Relaxed structures from a DFT study of interstitial H in amorphous In-Ga oxide (In:Ga = 1:5)

They can include metastable forms and reference structures, such as a clean host or a free molecule. Learned potentials proposed many of the starting structures, and made any amorphous part.

A periodic cell (Ga60HIn12O108, charge -1), relaxed in HSE06:
181
Lattice="12.9607 0 0 0 12.9607 0 0 0 12.9607" pbc="T T T"
O 3.205 5.076 0.198
O 4.889 11.782 0.169
Ga 5.431 0.998 0.28
O 12.889 2.212 0.253
Ga 11.985 3.868 0.405
O 10.65 9.899 0.497
O 7.777 10.943 0.73
O 5.251 2.901 0.909
Ga 4.486 6.256 0.856
O 10.897 6.752 0.868
Ga 3.123 12.205 0.943
Ga 8.534 12.722 0.937
O 0.549 4.928 0.984
O 7.79 7.137 1.01
O 3.496 7.799 1.121
O 7.911 4.077 1.247
Ga 11.469 11.677 1.153
Ga 9.416 3.022 1.286
O 2.55 2.805 1.38
O 1.032 7.934 1.422
In 12.054 8.562 1.423
O 5.675 9.387 1.409
O 2.523 10.464 1.597
O 4.232 0.604 1.665
Ga 6.147 11.222 1.677
O 6.801 0.097 1.815
Ga 0.46 1.377 1.824
O 8.913 1.42 1.916
O 1.614 12.876 1.946
O 10.842 4.059 1.98
Ga 6.253 3.898 2.115
In 8.99 9.82 2.144
O 12.554 10.524 2.127
O 11.924 0.349 2.224
Ga 1.601 4.146 2.221
O 5.472 5.524 2.188
Ga 4.043 9.479 2.227
O 9.844 11.783 2.174
Ga 10.733 5.974 2.521
Ga 3.704 2.069 2.588
Ga 1.133 11.246 2.728
Ga 2.07 7.335 2.825
Ga 8.028 7.481 2.819
O 4.676 11.225 2.918
O 2.569 5.513 3.016
O 0.545 2.82 3.059
O 11.162 7.923 3.17
Ga 7.498 1.087 3.256
O 6.857 2.819 3.54
O 9.089 6.075 3.483
O 7.255 10.59 3.496
O 3.392 8.474 3.593
O 12.051 5.526 3.747
O 4.36 3.37 3.766
In 10.713 12.946 3.833
O 6.596 7.667 4.043
H 7.521 11.389 3.969
O 3.304 1.021 4.124
Ga 4.53 12.507 4.228
In 11.914 3.518 4.251
O 0.977 7.458 4.289
O 8.827 0.601 4.405
Ga 3.696 5.042 4.446
O 0.828 11.316 4.542
Ga 12.069 7.244 4.605
O 6.223 0.218 4.689
O 9.932 3.735 4.938
Ga 5.953 3.161 5.149
Ga 7.026 9.456 5.062
O 11.433 1.502 5.175
Ga 9.546 5.48 5.224
O 10.849 11.365 5.225
Ga 3.944 8.367 5.34
O 5.484 4.997 5.426
Ga 3.12 2.214 5.556
O 2.552 3.985 5.596
O 3.544 6.555 5.61
Ga 6.739 6.697 5.648
Ga 12.428 10.475 5.599
O 3.74 11.726 5.641
O 5.327 9.457 5.795
In 9.242 1.962 5.936
O 10.822 6.594 5.926
O 12.502 8.667 5.927
O 7.971 8.135 6.005
O 7.838 10.918 5.962
Ga 1.326 7.848 6.064
O 12.83 3.65 6.168
O 8.029 5.52 6.291
In 1.864 12.199 6.27
Ga 7.019 12.557 6.289
O 4.804 2.264 6.35
O 7.373 2.816 6.394
O 2.624 9.024 6.449
O 2.057 1.263 6.688
Ga 9.582 11.477 6.657
Ga 12.05 2.155 6.851
O 0.636 6.366 6.892
O 8.634 0.149 6.998
Ga 1.336 4.632 6.952
Ga 4.501 5.618 7.125
O 0.295 11.086 7.129
O 5.703 7.018 7.205
In 4.388 10.662 7.343
O 9.886 9.711 7.357
Ga 7.489 4.256 7.528
O 10.392 2.428 7.604
Ga 8.683 8.408 7.624
O 5.822 12.239 7.685
In 11.695 7.051 7.761
O 12.885 1.008 7.974
O 2.996 5.177 8.048
O 5.72 4.335 8.137
O 10.848 11.829 8.107
Ga 5.031 2.589 8.166
O 2.659 11.485 8.17
Ga 1.628 1.758 8.487
O 1.021 3.609 8.563
O 9.628 7.117 8.559
Ga 1.233 10.418 8.602
O 12.168 8.871 8.809
O 7.416 9.059 8.803
Ga 10.888 10.147 8.843
O 3.384 2.47 8.918
O 8.759 4.311 8.869
Ga 5.914 7.882 8.872
O 4.683 9.329 8.888
Ga 12.124 12.734 9.043
Ga 9.959 2.857 9.325
O 1.786 8.819 9.34
O 6.123 1.678 9.35
Ga 6.097 12.776 9.426
O 12.454 6.14 9.481
Ga 2.825 4.156 9.607
Ga 8.695 6.005 9.681
O 6.93 6.478 9.754
O 4.468 6.968 9.841
O 0.156 11.354 9.893
Ga 3.454 8.497 10.019
O 7.678 11.969 10.049
O 1.569 0.864 10.069
O 11.544 3.092 10.132
Ga 12.785 4.406 10.059
O 10.913 0.436 10.236
O 8.701 1.839 10.226
Ga 7.799 10.049 10.343
O 9.846 10.417 10.353
O 4.556 12.279 10.367
In 0.207 7.986 10.476
Ga 9.119 0.035 10.65
Ga 5.499 5.567 10.681
Ga 3.08 0.45 10.914
Ga 7.046 2.419 10.886
O 4.218 4.234 10.873
O 1.509 4.338 10.938
O 6.147 9.831 11.248
O 6.844 4.19 11.271
O 9.269 5.788 11.41
O 11.319 7.981 11.454
O 8.406 8.742 11.612
Ga 4.655 10.827 11.564
O 1.676 7.144 11.742
O 3.456 9.393 11.664
Ga 0.687 11.368 11.72
Ga 10.12 9.313 11.817
O 12.183 5.062 11.894
In 11.425 1.251 12.05
O 3.945 1.618 12.041
O 6.834 1.091 12.11
Ga 10.886 6.318 12.056
O 0.661 9.583 12.137
O 2.36 12.129 12.138
Ga 1.48 5.457 12.416
O 5.732 6.51 12.38
O 9.599 12.943 12.434
O 12.342 12.307 12.61
O 10.373 2.949 12.691
Ga 3.826 3.375 12.658
In 7.677 5.473 12.742
In 6.707 8.529 12.811
Ga 2.108 8.608 12.915

A periodic cell (Ga60In12O108), relaxed in r2SCAN:
180
Lattice="12.9607 0 0 0 12.9607 0 0 0 12.9607" pbc="T T T"
O 4.834 11.83 0.075
Ga 5.38 0.762 0.212
O 12.898 2.256 0.238
O 3.279 4.983 0.25
Ga 11.971 3.873 0.428
O 10.664 9.855 0.497
Ga 4.516 6.3 0.753
O 7.957 10.588 0.848
O 10.811 6.768 0.946
Ga 3.132 12.213 0.898
O 5.18 2.885 0.952
O 0.566 4.942 1.005
Ga 8.6 12.592 0.969
O 7.88 7.317 1.146
O 3.483 7.763 1.118
Ga 9.337 2.958 1.218
Ga 11.589 11.797 1.162
O 7.894 4.123 1.291
O 1.041 7.89 1.343
In 12.112 8.57 1.338
O 5.646 9.32 1.442
O 2.374 2.654 1.534
O 2.606 10.525 1.677
O 4.355 0.525 1.773
Ga 0.61 1.506 1.822
O 8.842 1.374 1.867
O 1.673 12.911 1.922
O 10.744 4.023 1.985
O 5.761 5.642 2.045
O 12.651 10.554 2.034
O 6.984 12.699 1.973
O 12.046 0.427 2.229
Ga 6.203 3.81 2.185
Ga 6.532 10.856 2.168
O 9.971 11.812 2.178
Ga 1.604 4.165 2.276
Ga 4.061 9.523 2.302
In 9.394 9.755 2.314
Ga 10.327 5.83 2.431
Ga 3.8 2.102 2.524
Ga 1.171 11.311 2.736
Ga 7.156 6.809 2.753
Ga 2.05 7.335 2.791
O 2.602 5.533 3.024
O 0.419 2.966 3.102
O 10.889 8.478 3.124
O 4.928 11.062 3.162
Ga 7.532 0.98 3.291
O 7.632 9.857 3.399
O 8.779 6.087 3.494
O 6.927 2.76 3.58
O 4.526 3.531 3.557
O 3.333 8.469 3.599
O 11.637 5.778 3.709
In 10.799 0.093 3.831
O 3.397 1.123 4.114
O 0.775 7.486 4.125
O 6.195 7.428 4.154
Ga 4.569 12.551 4.207
In 11.823 3.68 4.258
O 8.909 0.654 4.425
Ga 3.707 5.026 4.479
Ga 11.794 7.498 4.488
O 0.799 11.398 4.532
O 6.24 0.298 4.704
O 9.866 3.837 4.98
Ga 7.068 9.502 5.112
O 11.43 1.614 5.194
Ga 6.008 3.113 5.192
Ga 9.449 5.58 5.248
O 10.825 11.42 5.187
Ga 3.975 8.328 5.33
O 5.456 4.927 5.514
Ga 3.113 2.18 5.606
O 2.548 3.947 5.553
O 3.499 6.529 5.618
Ga 12.397 10.548 5.573
O 3.748 11.801 5.633
Ga 6.671 6.658 5.753
O 12.443 8.737 5.838
O 5.339 9.463 5.796
O 10.642 6.816 5.905
Ga 1.253 7.87 5.891
O 7.934 8.087 5.945
In 9.256 2.003 5.97
O 7.824 10.961 5.958
O 12.781 3.775 6.173
O 2.572 9.017 6.349
In 1.858 12.186 6.28
Ga 7.026 12.599 6.28
O 4.803 2.267 6.378
O 7.998 5.542 6.421
O 7.374 2.814 6.486
Ga 9.568 11.508 6.631
O 2.021 1.258 6.702
O 0.62 6.408 6.821
Ga 12.062 2.235 6.861
Ga 1.325 4.669 6.939
O 8.632 0.182 7.022
O 0.264 11.089 7.127
Ga 4.466 5.603 7.166
O 5.616 7.041 7.24
O 9.885 9.702 7.296
In 4.398 10.673 7.321
Ga 8.722 8.354 7.549
O 10.407 2.503 7.639
Ga 7.483 4.247 7.638
In 11.709 7.034 7.715
O 5.809 12.276 7.658
O 12.853 1.028 7.96
O 2.941 5.166 8.044
O 10.831 11.823 8.074
Ga 5.03 2.583 8.209
O 5.696 4.345 8.231
O 2.643 11.438 8.168
Ga 1.592 1.747 8.497
O 0.992 3.605 8.561
O 9.667 7.125 8.575
Ga 1.21 10.353 8.569
O 7.44 9.046 8.719
O 12.19 8.853 8.778
Ga 10.898 10.129 8.787
O 3.365 2.44 8.938
Ga 5.93 7.9 8.883
O 4.701 9.355 8.908
O 8.767 4.3 8.969
Ga 12.124 12.711 9.007
O 1.796 8.768 9.319
O 6.129 1.684 9.402
Ga 9.969 2.831 9.38
Ga 6.112 12.777 9.399
O 12.454 6.101 9.457
Ga 2.775 4.132 9.594
Ga 8.737 6.031 9.712
O 6.963 6.467 9.714
O 4.484 6.948 9.823
O 0.136 11.312 9.859
Ga 3.464 8.474 9.999
O 7.697 11.962 9.998
O 1.519 0.852 10.078
Ga 12.771 4.386 10.095
O 10.911 0.415 10.204
O 11.574 3.024 10.202
Ga 7.842 10.034 10.248
O 8.714 1.811 10.284
O 9.875 10.423 10.322
O 4.546 12.284 10.304
In 0.224 7.928 10.456
Ga 5.549 5.557 10.629
Ga 9.143 12.943 10.651
O 4.226 4.245 10.813
Ga 3.059 0.421 10.876
Ga 7.07 2.393 10.949
O 1.506 4.299 10.968
O 6.223 9.898 11.23
O 6.807 4.162 11.348
O 9.251 5.804 11.469
O 11.376 7.973 11.522
O 8.466 8.66 11.491
Ga 4.668 10.824 11.507
O 3.493 9.369 11.647
O 1.745 7.085 11.706
Ga 0.681 11.342 11.677
Ga 10.144 9.318 11.792
O 12.158 5.074 11.92
In 11.482 1.298 11.976
O 3.929 1.576 12.055
Ga 10.868 6.328 12.118
O 0.686 9.552 12.119
O 2.337 12.107 12.101
O 6.86 1.079 12.208
O 5.782 6.529 12.342
Ga 1.535 5.42 12.448
O 9.602 12.841 12.437
Ga 4.001 3.381 12.501
O 12.354 12.328 12.547
O 10.353 2.945 12.671
In 7.641 5.551 12.782
Ga 2.154 8.569 12.859
In 6.927 8.801 12.886
